Relaxed crystal structures

SrCoMnN2 (P42/mmc), relaxed in r2SCAN:
{"group": "P4_2/mmc", "cell": {"a": 3.384, "c": 10.979}, "sites": [["Sr", "2c", 0, 0.5, 0], ["Co", "2e", 0, 0, 0.25], ["Mn", "2f", 0.5, 0.5, 0.25], ["N", "4i", 0, 0.5, 0.3511]]}

SrCoMnN2 (Pc), relaxed in r2SCAN:
{"group": "Pc", "cell": {"a": 6.137, "b": 3.531, "c": 6.061, "beta": 90.16}, "sites": [["Sr", "2a", 0, 0.2348, 0], ["Co", "2a", 0.3681, 0.2865, 0.6663], ["Mn", "2a", 0.6035, 0.2317, 0.3344], ["N", "2a", 0.2747, 0.263, 0.3395], ["N", "2a", 0.6954, 0.2675, 0.6659]]}

SrCoMnN2 (C2/m), relaxed in r2SCAN:
{"group": "C2/m", "cell": {"a": 8.583, "b": 8.248, "c": 5.581, "beta": 127.45}, "sites": [["Sr", "4g", 0, 0.2402, 0], ["Co", "4i", 0.1663, 0, 0.7373], ["Mn", "4i", 0.3526, 0, 0.4847], ["N", "4i", 0.095, 0, 0.3608], ["N", "4i", 0.3668, 0, 0.1548]]}

SrCoMnN2 (P-1), relaxed in r2SCAN:
{"group": "P-1", "cell": {"a": 6.696, "b": 6.705, "c": 4.305, "alpha": 68.96, "beta": 108.7, "gamma": 64.44}, "sites": [["Sr", "2i", 0.2404, 0.7416, 0.5455], ["Co", "2i", 0.1858, 0.3746, 0.3302], ["Mn", "2i", 0.3235, 0.1269, 0.0434], ["N", "2i", 0.022, 0.2526, 1.0753], ["N", "2i", 0.5062, 0.7645, 0.1898]]}

SrCoMnN2 (P2/c), relaxed in r2SCAN:
{"group": "P2/c", "cell": {"a": 5.834, "b": 4.381, "c": 5.441, "beta": 104.01}, "sites": [["Sr", "2f", 0.5, 0.2624, 0.25], ["Mn", "2e", 0, -0.0273, 0.25], ["Co", "2c", 0, 0.5, 0], ["N", "4g", 0.2175, 0.1835, 0.547]]}

SrCoMnN2 (C2), relaxed in r2SCAN:
{"group": "C2", "cell": {"a": 12.408, "b": 4.226, "c": 5.795, "beta": 114.76}, "sites": [["Sr", "2a", 0, 0.326, 0], ["Sr", "2b", 0, 0.7209, 0.5], ["Co", "4c", 0.7819, 0.9439, 0.9483], ["Mn", "4c", 0.2251, 0.1122, 0.5836], ["N", "4c", 0.6361, 0.7045, 0.7679], ["N", "4c", 0.3631, 0.3598, 0.7303]]}

SrMnN2 (P-1), relaxed in r2SCAN:
{"group": "P-1", "cell": {"a": 4.718, "b": 5.559, "c": 5.625, "alpha": 111.33, "beta": 90.29, "gamma": 107.38}, "sites": [["Sr", "2i", 0.1712, 0.368, 0.2181], ["Mn", "2i", 0.2541, 0.0077, 0.5078], ["N", "2i", 0.0652, 0.2136, 0.7346], ["N", "2i", 0.4298, 0.8094, 0.6104]]}

SrCoMnN2 (P1), relaxed in r2SCAN:
{"group": "P1", "cell": {"a": 5.525, "b": 7.467, "c": 27.078, "alpha": 84.1, "beta": 89.42, "gamma": 89.93}, "sites": [["Sr", "1a", 0, 0, 0], ["Sr", "1a", 0.003, 0.4896, 0.0679], ["Sr", "1a", 0.0454, 0.5856, 0.2082], ["Sr", "1a", 0.05, 0.0711, 0.2761], ["Sr", "1a", 0.1045, 0.8699, 0.4211], ["Sr", "1a", 0.1113, 0.3478, 0.4764], ["Sr", "1a", 0.4541, 0.5618, 0.8666], ["Sr", "1a", 0.4809, 0.0299, 0.7847], ["Sr", "1a", 0.4944, 0.6649, 0.0011], ["Sr", "1a", 0.5051, 0.1364, 0.0665], ["Sr", "1a", 0.5418, 0.936, 0.2086], ["Sr", "1a", 0.5564, 0.4065, 0.2741], ["Sr", "1a", 0.5834, 0.0477, 0.4924], ["Sr", "1a", 0.6091, 0.5071, 0.4088], ["Sr", "1a", 0.9544, 0.7278, 0.8002], ["Sr", "1a", 0.9599, 0.2028, 0.8561], ["Co", "1a", 0.0183, 0.2812, 0.643], ["Co", "1a", 0.0463, 0.7953, 0.6337], ["Co", "1a", 0.1137, 0.0858, 0.576], ["Co", "1a", 0.1335, 0.5229, 0.5841], ["Co", "1a", 0.269, 0.7556, 0.7115], ["Co", "1a", 0.3262, 0.0286, 0.6545], ["Co", "1a", 0.3353, 0.5088, 0.6618], ["Co", "1a", 0.4169, 0.2875, 0.6017], ["Co", "1a", 0.4429, 0.8116, 0.5984], ["Co", "1a", 0.6212, 0.2648, 0.6783], ["Co", "1a", 0.6483, 0.789, 0.6748], ["Co", "1a", 0.7294, 0.5677, 0.6146], ["Co", "1a", 0.7383, 0.0482, 0.6222], ["Co", "1a", 0.7958, 0.3211, 0.5651], ["Co", "1a", 0.9314, 0.5532, 0.6923], ["Co", "1a", 0.9507, 0.991, 0.7006], ["Mn", "1a", 0.0058, 0.8063, 0.5401], ["Mn", "1a", 0.0095, 0.9071, 0.1126], ["Mn", "1a", 0.038, 0.1674, 0.1633], ["Mn", "1a", 0.0584, 0.2697, 0.7367], ["Mn", "1a", 0.0692, 0.6171, 0.3207], ["Mn", "1a", 0.0998, 0.3157, 0.3686], ["Mn", "1a", 0.4644, 0.9817, 0.9033], ["Mn", "1a", 0.4952, 0.2382, 0.9533], ["Mn", "1a", 0.5084, 0.5666, 0.5312], ["Mn", "1a", 0.5096, 0.6864, 0.1126], ["Mn", "1a", 0.5386, 0.3866, 0.1629], ["Mn", "1a", 0.557, 0.5099, 0.7449], ["Mn", "1a", 0.5606, 0.8315, 0.3219], ["Mn", "1a", 0.592, 0.0868, 0.3733], ["Mn", "1a", 0.9606, 0.7529, 0.9081], ["Mn", "1a", 0.9894, 0.4534, 0.9553], ["N", "1a", 0.0111, 0.9257, 0.1801], ["N", "1a", 0.0359, 0.1488, 0.0958], ["N", "1a", 0.0798, 0.5468, 0.3888], ["N", "1a", 0.093, 0.0213, 0.5114], ["N", "1a", 0.095, 0.3914, 0.3005], ["N", "1a", 0.1857, 0.6315, 0.5163], ["N", "1a", 0.1948, 0.8945, 0.8793], ["N", "1a", 0.2449, 0.7889, 0.0826], ["N", "1a", 0.2707, 0.3681, 0.9811], ["N", "1a", 0.2827, 0.7709, 0.2904], ["N", "1a", 0.3046, 0.2456, 0.1929], ["N", "1a", 0.3665, 0.2123, 0.4029], ["N", "1a", 0.3829, 0.3161, 0.7261], ["N", "1a", 0.4114, 0.6974, 0.7735], ["N", "1a", 0.4677, 0.9983, 0.9724], ["N", "1a", 0.4877, 0.2198, 0.8827], ["N", "1a", 0.5123, 0.6156, 0.1802], ["N", "1a", 0.5348, 0.4573, 0.0952], ["N", "1a", 0.5661, 0.8482, 0.3916], ["N", "1a", 0.5872, 0.0727, 0.3046], ["N", "1a", 0.6557, 0.38, 0.5027], ["N", "1a", 0.6811, 0.7599, 0.5507], ["N", "1a", 0.6969, 0.8579, 0.8763], ["N", "1a", 0.7445, 0.8274, 0.083], ["N", "1a", 0.7679, 0.3047, 0.9835], ["N", "1a", 0.7812, 0.6977, 0.2939], ["N", "1a", 0.804, 0.2864, 0.1935], ["N", "1a", 0.8678, 0.1689, 0.3968], ["N", "1a", 0.879, 0.4447, 0.7601], ["N", "1a", 0.9618, 0.6781, 0.9766], ["N", "1a", 0.9706, 0.0546, 0.7655], ["N", "1a", 0.9799, 0.5251, 0.8867]]}

SrCoMnN2 (Cmcm), relaxed in r2SCAN:
{"group": "Cmcm", "cell": {"a": 3.699, "b": 19.93, "c": 3.757}, "sites": [["Co", "4c", 0, 0.0366, 0.25], ["N", "4c", 0, 0.9397, 0.25], ["Mn", "4c", 0, 0.4128, 0.25], ["N", "4c", 0, 0.3218, 0.25], ["Sr", "4c", 0, 0.1881, 0.25]]}

SrMnN2 (P4/nmm), relaxed in r2SCAN:
{"group": "P4/nmm", "origin": 2, "cell": {"a": 3.785, "c": 7.454}, "sites": [["Sr", "2c", 0.25, 0.25, 0.833], ["Mn", "2c", 0.25, 0.25, 0.4184], ["N", "2c", 0.25, 0.25, 0.1783], ["N", "2b", 0.75, 0.25, 0.5]]}

SrCoMnN2 (Pmmn), relaxed in r2SCAN:
{"group": "Pmmn", "origin": 2, "cell": {"a": 3.79, "b": 3.799, "c": 72.2}, "sites": [["Co", "2a", 0.25, 0.25, -0.0002], ["Co", "2b", 0.25, 0.75, 0.0207], ["Co", "2b", 0.25, 0.75, 0.9794], ["Co", "2a", 0.25, 0.25, 0.0413], ["Co", "2a", 0.25, 0.25, 0.9588], ["Co", "2b", 0.25, 0.75, 0.0611], ["Co", "2b", 0.25, 0.75, 0.9376], ["Co", "2a", 0.25, 0.25, 0.9191], ["Mn", "2a", 0.25, 0.25, 0.0941], ["N", "2b", 0.25, 0.75, 0.088], ["N", "2a", 0.25, 0.25, 0.1193], ["Sr", "2a", 0.25, 0.25, 0.8787], ["Sr", "2a", 0.25, 0.25, 0.1555], ["Mn", "2a", 0.25, 0.25, 0.1985], ["N", "2a", 0.25, 0.25, 0.2234], ["N", "2b", 0.25, 0.75, 0.1903], ["Sr", "2a", 0.25, 0.25, 0.259], ["Mn", "2a", 0.25, 0.25, 0.3018], ["N", "2a", 0.25, 0.25, 0.3266], ["N", "2b", 0.25, 0.75, 0.2935], ["Sr", "2a", 0.25, 0.25, 0.3623], ["Mn", "2a", 0.25, 0.25, 0.4051], ["N", "2a", 0.25, 0.25, 0.4299], ["N", "2b", 0.25, 0.75, 0.3967], ["Sr", "2a", 0.25, 0.25, 0.4656], ["Mn", "2a", 0.25, 0.25, 0.5084], ["N", "2a", 0.25, 0.25, 0.5332], ["N", "2b", 0.25, 0.75, 0.5], ["Sr", "2a", 0.25, 0.25, 0.5689], ["Mn", "2a", 0.25, 0.25, 0.6117], ["N", "2a", 0.25, 0.25, 0.6365], ["N", "2b", 0.25, 0.75, 0.6033], ["Sr", "2a", 0.25, 0.25, 0.6722], ["Mn", "2a", 0.25, 0.25, 0.7149], ["N", "2a", 0.25, 0.25, 0.7397], ["N", "2b", 0.25, 0.75, 0.7066], ["Sr", "2a", 0.25, 0.25, 0.7754], ["Mn", "2a", 0.25, 0.25, 0.8181], ["N", "2a", 0.25, 0.25, 0.8428], ["N", "2b", 0.25, 0.75, 0.8098]]}

SrCoMnN2 (Cc), relaxed in r2SCAN:
{"group": "Cc", "cell": {"a": 12.529, "b": 4.229, "c": 5.611, "beta": 115.15}, "sites": [["Sr", "4a", 0, 0.2955, 0.25], ["Co", "4a", 0.7774, 0.9382, 0.1763], ["Mn", "4a", 0.2264, 0.0621, 0.83], ["N", "4a", 0.6357, 0.6838, 0.0132], ["N", "4a", 0.3629, 0.3138, 0.9886]]}

SrCoMnN2 (Cmcm), relaxed in r2SCAN:
{"group": "Cmcm", "cell": {"a": 3.787, "b": 145.507, "c": 3.789}, "sites": [["Co", "4c", 0, 0.0051, 0.25], ["Co", "4c", 0, 0.4948, 0.25], ["Co", "4c", 0, 0.9846, 0.25], ["Co", "4c", 0, 0.5154, 0.25], ["Co", "4c", 0, 0.0258, 0.25], ["Co", "4c", 0, 0.4746, 0.25], ["Co", "4c", 0, 0.963, 0.25], ["Co", "4c", 0, 0.537, 0.25], ["N", "4c", 0, 0.4613, 0.25], ["Mn", "4c", 0, 0.0488, 0.25], ["N", "4c", 0, 0.0614, 0.25], ["Sr", "4c", 0, 0.4385, 0.25], ["Sr", "4c", 0, 0.0789, 0.25], ["Mn", "4c", 0, 0.1003, 0.25], ["N", "4c", 0, 0.1126, 0.25], ["N", "4c", 0, 0.5962, 0.25], ["Sr", "4c", 0, 0.1303, 0.25], ["Mn", "4c", 0, 0.1516, 0.25], ["N", "4c", 0, 0.1639, 0.25], ["N", "4c", 0, 0.6474, 0.25], ["Sr", "4c", 0, 0.1816, 0.25], ["Mn", "4c", 0, 0.2029, 0.25], ["N", "4c", 0, 0.2152, 0.25], ["N", "4c", 0, 0.6987, 0.25], ["Sr", "4c", 0, 0.2329, 0.25], ["Mn", "4c", 0, 0.2542, 0.25], ["N", "4c", 0, 0.2665, 0.25], ["N", "4c", 0, 0.75, 0.25], ["Sr", "4c", 0, 0.2842, 0.25], ["Mn", "4c", 0, 0.3055, 0.25], ["N", "4c", 0, 0.3178, 0.25], ["N", "4c", 0, 0.8013, 0.25], ["Sr", "4c", 0, 0.3355, 0.25], ["Mn", "4c", 0, 0.3568, 0.25], ["N", "4c", 0, 0.3691, 0.25], ["N", "4c", 0, 0.8526, 0.25], ["Sr", "4c", 0, 0.3868, 0.25], ["Mn", "4c", 0, 0.408, 0.25], ["N", "4c", 0, 0.4202, 0.25], ["N", "4c", 0, 0.9038, 0.25]]}

SrCoMnN2 (R3), relaxed in r2SCAN:
{"group": "R3", "cell": {"a": 6.718, "c": 16.246}, "sites": [["Sr", "3a", 0, 0, 0], ["Sr", "3a", 0, 0, 0.2774], ["Sr", "3a", 0, 0, 0.6344], ["Co", "9b", 0.1405, 0.6967, 0.1187], ["Mn", "9b", 0.0284, 0.2423, 0.8201], ["N", "9b", 0.022, 0.2854, 0.3894], ["N", "9b", 0.081, 0.6982, 0.5437]]}
